Relaxed crystal structures

Fe3Ir (Fm-3m), relaxed in r2SCAN:
{"group": "Fm-3m", "cell": {"a": 5.878}, "sites": [["Fe", "4a", 0, 0, 0], ["Fe", "8c", 0.25, 0.25, 0.25], ["Ir", "4b", 0.5, 0.5, 0.5]]}

Fe2BeSi (I4/mmm), relaxed in r2SCAN:
{"group": "I4/mmm", "cell": {"a": 3.933, "c": 5.122}, "sites": [["Fe", "4d", 0, 0.5, 0.25], ["Be", "2a", 0, 0, 0], ["Si", "2b", 0, 0, 0.5]]}

Fe2BeSi (Fm-3m), no spin, relaxed in r2SCAN:
{"group": "Fm-3m", "cell": {"a": 5.335}, "sites": [["Fe", "8c", 0.25, 0.25, 0.25], ["Be", "4a", 0, 0, 0], ["Si", "4b", 0.5, 0.5, 0.5]]}

Fe3Pd (Fm-3m), relaxed in r2SCAN:
{"group": "Fm-3m", "cell": {"a": 5.907}, "sites": [["Fe", "4a", 0, 0, 0], ["Fe", "8c", 0.25, 0.25, 0.25], ["Pd", "4b", 0.5, 0.5, 0.5]]}

Fe3Al (Fm-3m), relaxed in r2SCAN:
{"group": "Fm-3m", "cell": {"a": 5.779}, "sites": [["Fe", "4a", 0, 0, 0], ["Fe", "8c", 0.25, 0.25, 0.25], ["Al", "4b", 0.5, 0.5, 0.5]]}

Fe2TiGa (Fm-3m), relaxed in r2SCAN:
{"group": "Fm-3m", "cell": {"a": 5.961}, "sites": [["Fe", "8c", 0.25, 0.25, 0.25], ["Ti", "4a", 0, 0, 0], ["Ga", "4b", 0.5, 0.5, 0.5]]}

VFe2Be (Fm-3m), relaxed in r2SCAN:
{"group": "Fm-3m", "cell": {"a": 5.463}, "sites": [["V", "4a", 0, 0, 0], ["Fe", "8c", 0.25, 0.25, 0.25], ["Be", "4b", 0.5, 0.5, 0.5]]}
